Relaxed structures: MgAg2SiSe4

In MgAg2SiSe4, one Si atom in 4 was replaced by B or Ge. All runs used one cell of 32 atoms, in which the atoms and the lattice relaxed.

MgAg2SiSe4 (I-42m), relaxed in r2SCAN (VASP):
{"group": "I-42m", "cell": {"a": 5.765, "c": 12.096}, "sites": [["Ag", "4d", 0, 0.5, 0.25], ["Mg", "2a", 0, 0, 0], ["Se", "8i", 0.2265, 0.2265, 0.6121], ["Si", "2b", 0, 0, 0.5]]}

MgAg2SiSe4 (I-42m), relaxed in PBEsol+D3 (SIESTA):
{"group": "I-42m", "cell": {"a": 5.755, "c": 11.832}, "sites": [["Ag", "4d", 0, 0.5, 0.25], ["Mg", "2a", 0, 0, 0], ["Se", "8i", 0.2282, 0.2282, 0.615], ["Si", "2b", 0, 0, 0.5]]}

B substituting for Si in MgAg2SiSe4 (I-42m), 1 in 4, relaxed in r2SCAN (VASP):
{"group": "I-4m2", "cell": {"a": 8.066, "c": 24.076}, "sites": [["Ag", "16j", 0.2309, 0.2472, 0.1219], ["B", "2a", 0, 0, 0], ["Mg", "4e", 0, 0, 0.2507], ["Mg", "4f", 0, 0.5, 0.5018], ["Se", "8i", 0, 0.2134, 0.0488], ["Se", "8i", 0, 0.224, 0.5585], ["Se", "8i", 0, 0.2723, 0.8067], ["Se", "8i", 0, 0.2739, 0.3076], ["Si", "2b", 0, 0, 0.5], ["Si", "2c", 0, 0.5, 0.25], ["Si", "2d", 0, 0.5, 0.75]]}

B substituting for Si in MgAg2SiSe4 (I-42m), 1 in 4, relaxed in PBEsol (VASP):
{"group": "I-4m2", "cell": {"a": 8.079, "c": 23.468}, "sites": [["Ag", "16j", 0.2332, 0.2476, 0.1218], ["B", "2a", 0, 0, 0], ["Mg", "4e", 0, 0, 0.2506], ["Mg", "4f", 0, 0.5, 0.5011], ["Se", "8i", 0, 0.2121, 0.0498], ["Se", "8i", 0, 0.2249, 0.5599], ["Se", "8i", 0, 0.272, 0.8084], ["Se", "8i", 0, 0.2736, 0.3093], ["Si", "2b", 0, 0, 0.5], ["Si", "2c", 0, 0.5, 0.25], ["Si", "2d", 0, 0.5, 0.75]]}

B substituting for Si in MgAg2SiSe4 (I-42m), 1 in 4, relaxed in mBEEF (VASP):
{"group": "I-4m2", "cell": {"a": 8.071, "c": 24.236}, "sites": [["Ag", "16j", 0.2316, 0.2478, 0.1215], ["B", "2a", 0, 0, 0], ["Mg", "4e", 0, 0, 0.2506], ["Mg", "4f", 0, 0.5, 0.5014], ["Se", "8i", 0, 0.2124, 0.0488], ["Se", "8i", 0, 0.2236, 0.5576], ["Se", "8i", 0, 0.273, 0.8062], ["Se", "8i", 0, 0.2746, 0.307], ["Si", "2b", 0, 0, 0.5], ["Si", "2c", 0, 0.5, 0.25], ["Si", "2d", 0, 0.5, 0.75]]}

B substituting for Si in MgAg2SiSe4 (I-42m), 1 in 4, relaxed in PBEsol+D3 (SIESTA):
{"group": "I-4m2", "cell": {"a": 8.046, "c": 23.561}, "sites": [["Ag", "16j", 0.2314, 0.249, 0.1217], ["B", "2a", 0, 0, 0], ["Mg", "4e", 0, 0, 0.2494], ["Mg", "4f", 0, 0.5, 0.5008], ["Se", "8i", 0, 0.2134, 0.0492], ["Se", "8i", 0, 0.2263, 0.56], ["Se", "8i", 0, 0.2712, 0.3087], ["Se", "8i", 0, 0.2716, 0.8088], ["Si", "2b", 0, 0, 0.5], ["Si", "2c", 0, 0.5, 0.25], ["Si", "2d", 0, 0.5, 0.75]]}

Ge substituting for Si in MgAg2SiSe4 (I-42m), 1 in 4, relaxed in r2SCAN (VASP):
{"group": "I-4m2", "cell": {"a": 8.171, "c": 24.256}, "sites": [["Ag", "16j", 0.2468, 0.2485, 0.6257], ["Ge", "2a", 0, 0, 0], ["Mg", "4e", 0, 0, 0.2491], ["Mg", "4f", 0, 0.5, 0.0006], ["Se", "8i", 0, 0.2268, 0.5557], ["Se", "8i", 0, 0.2332, 0.0588], ["Se", "8i", 0, 0.2726, 0.3053], ["Se", "8i", 0, 0.2745, 0.8062], ["Si", "2b", 0, 0, 0.5], ["Si", "2c", 0, 0.5, 0.25], ["Si", "2d", 0, 0.5, 0.75]]}

Ge substituting for Si in MgAg2SiSe4 (I-42m), 1 in 4, relaxed in PBEsol (VASP):
{"group": "I-4m2", "cell": {"a": 8.198, "c": 23.582}, "sites": [["Ag", "16j", 0.2471, 0.2484, 0.6257], ["Ge", "2a", 0, 0, 0], ["Mg", "4e", 0, 0, 0.2488], ["Mg", "4f", 0, 0.5, 0.0005], ["Se", "8i", 0, 0.2269, 0.5574], ["Se", "8i", 0, 0.2335, 0.0605], ["Se", "8i", 0, 0.2722, 0.3069], ["Se", "8i", 0, 0.2744, 0.8079], ["Si", "2b", 0, 0, 0.5], ["Si", "2c", 0, 0.5, 0.25], ["Si", "2d", 0, 0.5, 0.75]]}

Ge substituting for Si in MgAg2SiSe4 (I-42m), 1 in 4, relaxed in mBEEF (VASP):
{"group": "I-4m2", "cell": {"a": 8.171, "c": 24.509}, "sites": [["Ag", "16j", 0.2471, 0.2474, 0.6255], ["Ge", "2a", 0, 0, 0], ["Mg", "4e", 0, 0, 0.2488], ["Mg", "4f", 0, 0.5, 0.0007], ["Se", "8i", 0, 0.2261, 0.5551], ["Se", "8i", 0, 0.233, 0.0583], ["Se", "8i", 0, 0.2731, 0.3046], ["Se", "8i", 0, 0.2754, 0.8057], ["Si", "2b", 0, 0, 0.5], ["Si", "2c", 0, 0.5, 0.25], ["Si", "2d", 0, 0.5, 0.75]]}

Ge substituting for Si in MgAg2SiSe4 (I-42m), 1 in 4, relaxed in PBEsol+D3 (SIESTA):
{"group": "I-4m2", "cell": {"a": 8.161, "c": 23.721}, "sites": [["Ag", "16j", 0.2459, 0.2486, 0.6258], ["Ge", "2a", 0, 0, 0], ["Mg", "4e", 0, 0, 0.2489], ["Mg", "4f", 0, 0.5, 0.0005], ["Se", "8i", 0, 0.2285, 0.5571], ["Se", "8i", 0, 0.2356, 0.0606], ["Se", "8i", 0, 0.2707, 0.3066], ["Se", "8i", 0, 0.2728, 0.8076], ["Si", "2b", 0, 0, 0.5], ["Si", "2c", 0, 0.5, 0.25], ["Si", "2d", 0, 0.5, 0.75]]}
